Relaxed surfaces of PrCo2Ga7 (I4/mmm)

Miller indices refer to the conventional cell with roughly a = 4.3 Å, c = 18.8 Å. A slab's termination, or an adsorbate's site, needn't be the most stable one. Unless it was free, the lattice is the bulk crystal's, which may come from another functional.

A (001) slab (2 Co, 7 Ga and 1 Pr atoms), relaxed in RPBE with the first 5 atoms held:
10
Lattice="4.2491 0 0 0 4.2491 0 0 0 23.308" pbc="T T F"
Pr 2.125 2.125 6.565
Ga 0 0 6.919
Ga 2.125 0 8.869
Ga 0 2.125 8.869
Co 2.125 2.125 10.053
Ga 2.125 0 11.528
Ga 0 2.125 11.528
Co 0 0 13.295
Ga 2.125 0 14.243
Ga 0 2.125 14.243

A (001) slab (2 Co, 7 Ga and 1 Pr atoms), relaxed in RPBE with the first 6 atoms held:
10
Lattice="4.2491 0 0 0 4.2491 0 0 0 23.308" pbc="T T F"
Ga 2.125 0 6.525
Ga 0 2.125 6.525
Co 0 0 7.473
Ga 2.125 0 9.235
Ga 0 2.125 9.235
Co 2.125 2.125 10.755
Ga 2.125 0 11.943
Ga 0 2.125 11.943
Ga 0 0 13.893
Pr 2.125 2.125 14.247

A (001) slab with C added as an adsorbate (1 C, 4 Co, 14 Ga and 2 Pr atoms), relaxed in RPBE with the first 10 atoms held:
21
Lattice="4.2491 4.2491 0 -4.2491 4.2491 0 0 0 23.308" pbc="T T F"
Pr -2.125 2.125 6.565
Pr 2.125 2.125 6.565
Ga 0 0 6.919
Ga 0 4.249 6.919
Ga 0 2.125 8.869
Ga -2.125 4.249 8.869
Ga 2.125 4.249 8.869
Ga 0 6.374 8.869
Co -2.125 2.125 10.053
Co 2.125 2.125 10.053
Ga 0 2.336 11.503
Ga -1.913 4.249 11.505
Ga 1.913 4.249 11.5
Ga 0 6.162 11.503
Co -0.001 0 12.249
Co 0.002 4.249 13.299
C -4.247 4.249 14.127
Ga 0.009 2.085 14.268
Ga -2.16 4.249 14.274
Ga 2.169 4.249 14.26
Ga 0.009 6.413 14.268

A (001) slab (4 Co, 14 Ga and 2 Pr atoms), relaxed in RPBE with the first 12 atoms held:
20
Lattice="4.2491 4.2491 0 -4.2491 4.2491 0 0 0 23.308" pbc="T T F"
Ga 0 2.125 6.525
Ga -2.125 4.249 6.525
Ga 2.125 4.249 6.525
Ga 0 6.374 6.525
Co 0 0 7.473
Co 0 4.249 7.473
Ga 0 2.125 9.235
Ga -2.125 4.249 9.235
Ga 2.125 4.249 9.235
Ga 0 6.374 9.235
Co -2.125 2.125 10.755
Co 2.125 2.125 10.755
Ga 0 2.125 11.947
Ga -2.125 4.249 11.947
Ga 2.125 4.249 11.947
Ga 0 6.374 11.947
Ga 0 0 13.899
Ga 0 4.249 13.899
Pr -2.125 2.124 14.254
Pr 2.125 2.125 14.254

A (001) slab with CH3 added as an adsorbate (1 C, 4 Co, 14 Ga, 3 H and 2 Pr atoms), relaxed in RPBE with the first 10 atoms held:
24
Lattice="4.2491 4.2491 0 -4.2491 4.2491 0 0 0 23.308" pbc="T T F"
Pr -2.125 2.125 6.565
Pr 2.125 2.125 6.565
Ga 0 0 6.919
Ga 0 4.249 6.919
Ga 0 2.125 8.869
Ga -2.125 4.249 8.869
Ga 2.125 4.249 8.869
Ga 0 6.374 8.869
Co -2.125 2.125 10.053
Co 2.125 2.125 10.053
Ga -0.002 2.144 11.513
Ga 2.151 4.245 11.502
Ga 0.008 6.358 11.512
Ga -2.135 4.247 11.642
Co -4.18 4.256 13.246
Co -0.087 4.256 13.249
Ga 2.116 4.263 14.141
Ga 0.008 2.131 14.2
Ga -0.03 6.383 14.199
Ga -2.133 4.245 14.663
C -2.132 4.17 16.697
H -2.224 3.12 17.019
H -1.195 4.576 17.103
H -2.984 4.73 17.106

A (001) slab (4 Co, 14 Ga and 2 Pr atoms), relaxed in RPBE with the first 10 atoms held:
20
Lattice="4.2491 4.2491 0 -4.2491 4.2491 0 0 0 23.308" pbc="T T F"
Pr -2.125 2.125 6.565
Pr 2.125 2.125 6.565
Ga 0 0 6.919
Ga 0 4.249 6.919
Ga 0 2.125 8.869
Ga -2.125 4.249 8.869
Ga 2.125 4.249 8.869
Ga 0 6.374 8.869
Co -2.125 2.125 10.053
Co 2.125 2.125 10.053
Ga 0.001 2.186 11.531
Ga -2.183 4.25 11.533
Ga 2.189 4.248 11.53
Ga 0.002 6.312 11.531
Co -0.007 4.25 13.299
Co 4.244 4.251 13.299
Ga -0.002 2.125 14.248
Ga -2.129 4.246 14.25
Ga 2.118 4.256 14.246
Ga -0.011 6.376 14.247
